Relaxed surfaces of InGeAsO6 (P42nm)

Miller indices refer to the conventional cell with roughly a = 4.6 Å, c = 8.9 Å. A slab's termination, or an adsorbate's site, needn't be the most stable one. Unless it was free, the lattice is the bulk crystal's, which may come from another functional.

A (100) slab (6 As, 6 Ge, 6 In and 36 O atoms), relaxed in r2SCAN+rVV10:
54
Lattice="4.5448 0 0 0 8.9202 0 0 0 27.6207" pbc="T T F"
O 1.842 6.263 7.017
O 1.73 2.718 7.072
O 1.249 0.144 7.357
In 2.353 4.516 8.024
Ge 2.008 7.579 8.116
As 2.063 1.49 8.2
O 3.139 0.066 8.726
O 3.313 2.802 8.958
O 3.418 6.06 9.017
O 0.982 1.614 9.566
O 0.898 4.478 9.608
O 0.98 7.323 9.58
Ge 4.511 2.992 10.4
As 4.543 5.922 10.378
In 4.398 8.918 10.431
O 3.733 4.486 11.188
O 3.486 1.635 11.325
O 3.552 7.239 11.297
O 1.247 6.065 11.739
O 1.268 2.805 11.805
O 1.395 0.035 11.879
As 2.209 1.488 12.682
In 2.238 4.457 12.666
Ge 2.221 7.423 12.666
O 3.043 0.032 13.449
O 3.16 2.796 13.58
O 3.2 6.067 13.605
O 0.928 1.607 14.015
O 0.888 7.257 14.041
O 0.77 4.492 14.172
As 4.482 5.948 14.939
Ge 4.493 2.963 14.955
In 4.511 8.917 14.955
O 3.668 4.495 15.742
O 3.541 7.265 15.816
O 3.519 1.605 15.881
O 1.28 2.779 16.324
O 1.214 6.095 16.296
O 1.46 0.026 16.433
As 2.271 1.462 17.243
In 2.125 4.458 17.19
Ge 2.238 7.453 17.221
O 3.171 0.018 18.013
O 3.253 2.863 18.041
O 3.254 6.074 18.055
O 1.145 1.6 18.603
O 1.041 7.262 18.663
O 0.867 4.526 18.895
As 4.335 5.95 19.42
Ge 4.281 3.118 19.505
In 0.08 0.056 19.597
O 3.521 4.604 20.264
O 4.003 7.178 20.548
O 4.114 1.803 20.604

A (110) slab (8 As, 8 Ge, 8 In and 48 O atoms), relaxed in r2SCAN+rVV10:
72
Lattice="6.4273 0 0 0 8.9202 0 0 0 26.6945" pbc="T T F"
O 0 2.787 7.125
O 0 6.222 7.097
O 0 0.119 7.192
In 0 4.531 8.218
As 0 1.539 8.283
Ge 0 7.508 8.254
O 1.97 1.689 8.351
O 4.457 1.689 8.351
O 2.01 7.218 8.408
O 4.418 7.218 8.408
In 3.214 0.02 8.51
O 2.092 4.523 8.553
O 4.335 4.523 8.553
Ge 3.214 3.002 8.782
As 3.214 5.944 8.816
O 0 0.043 9.504
O 0 2.833 9.723
O 0 6.051 9.847
O 3.214 6.04 10.527
O 3.214 0.035 10.625
O 3.214 2.859 10.557
Ge 0 2.959 11.584
As 0 5.95 11.613
In 0 8.919 11.601
O 1.366 1.6 11.684
O 5.061 1.6 11.684
O 1.139 4.48 11.74
O 5.289 4.48 11.74
O 1.319 7.284 11.706
O 5.108 7.284 11.706
As 3.214 1.47 11.807
Ge 3.214 7.458 11.845
In 3.214 4.452 11.998
O 3.214 0.044 12.941
O 3.214 2.727 13.119
O 3.214 6.129 13.18
O 0 6.129 13.515
O 0 2.727 13.576
O 0 0.044 13.754
In 0 4.452 14.696
Ge 0 7.458 14.85
As 0 1.47 14.887
O 1.848 1.6 15.01
O 4.58 1.6 15.01
O 2.075 4.48 14.954
O 4.352 4.48 14.954
O 1.895 7.284 14.988
O 4.532 7.284 14.988
Ge 3.214 2.959 15.111
As 3.214 5.95 15.081
In 3.214 8.919 15.093
O 0 0.035 16.069
O 0 2.859 16.138
O 0 6.04 16.167
O 3.214 6.051 16.848
O 3.214 2.833 16.971
O 3.214 0.043 17.19
Ge 0 3.002 17.913
As 0 5.944 17.879
O 1.121 4.523 18.141
O 5.306 4.523 18.141
In 0 0.02 18.185
O 1.244 1.689 18.344
O 5.184 1.689 18.344
O 1.204 7.218 18.286
O 5.223 7.218 18.286
As 3.214 1.539 18.411
Ge 3.214 7.508 18.44
In 3.214 4.531 18.477
O 3.214 0.119 19.503
O 3.214 2.787 19.57
O 3.214 6.222 19.598

A (100) slab (10 As, 10 Ge, 10 In and 60 O atoms), relaxed in r2SCAN+rVV10 with the first 36 atoms held:
90
Lattice="4.5448 0 0 0 8.9202 0 0 0 36.7102" pbc="T T F"
O 0.959 1.632 13.987
O 0.919 7.278 14.028
O 0.799 4.51 14.147
In 0 0.02 14.947
Ge 0 2.98 14.947
As 0 5.968 14.947
O 3.745 4.51 15.746
O 3.585 1.632 15.906
O 3.626 7.278 15.865
O 1.353 2.818 16.3
O 1.313 6.092 16.26
O 1.473 0.049 16.419
As 2.272 1.507 17.219
In 2.272 4.48 17.219
Ge 2.272 7.44 17.219
O 3.072 0.049 18.018
O 3.191 2.818 18.138
O 3.232 6.092 18.178
O 0.959 1.632 18.532
O 0.919 7.278 18.572
O 0.799 4.51 18.692
In 0 0.02 19.491
Ge 0 2.98 19.491
As 0 5.968 19.491
O 3.745 4.51 20.291
O 3.626 7.278 20.41
O 3.585 1.632 20.451
O 1.353 2.818 20.845
O 1.313 6.092 20.804
O 1.473 0.049 20.964
As 2.272 1.507 21.764
In 2.272 4.48 21.764
Ge 2.272 7.44 21.764
O 3.072 0.049 22.563
O 3.191 2.818 22.683
O 3.232 6.092 22.723
O 1.892 6.274 7.017
O 1.785 2.728 7.069
O 1.303 0.15 7.359
In 2.402 4.529 8.023
Ge 2.067 7.585 8.123
As 2.109 1.5 8.198
O 3.19 0.084 8.731
O 3.358 2.823 8.964
O 3.452 6.086 9.027
O 1.027 1.633 9.56
O 0.937 4.503 9.597
O 1.021 7.341 9.577
In 4.446 0.019 10.432
Ge 0.017 3.016 10.398
As 0.047 5.945 10.38
O 3.786 4.509 11.193
O 3.546 1.656 11.334
O 3.609 7.26 11.31
O 1.305 6.084 11.734
O 1.329 2.833 11.79
O 1.453 0.056 11.866
As 2.255 1.512 12.674
In 2.295 4.482 12.673
Ge 2.267 7.443 12.667
O 3.074 0.053 13.458
O 3.195 2.814 13.59
O 3.232 6.096 13.634
O 0.96 1.636 23.076
O 0.922 7.274 23.12
O 0.802 4.513 23.252
In 0.023 0.022 24.037
Ge 4.54 2.983 24.043
As 4.527 5.972 24.036
O 3.725 4.517 24.845
O 3.602 7.293 24.921
O 3.577 1.624 24.976
O 1.337 2.8 25.4
O 1.273 6.116 25.376
O 1.514 0.049 25.517
As 2.32 1.485 26.33
In 2.174 4.479 26.279
Ge 2.289 7.476 26.312
O 3.209 0.043 27.114
O 3.293 2.88 27.133
O 3.299 6.093 27.15
O 1.18 1.626 27.684
O 1.086 7.283 27.746
O 0.917 4.544 27.979
As 4.381 5.96 28.512
Ge 4.34 3.125 28.587
In 0.13 0.069 28.688
O 3.576 4.61 29.351
O 4.057 7.188 29.641
O 4.164 1.814 29.693
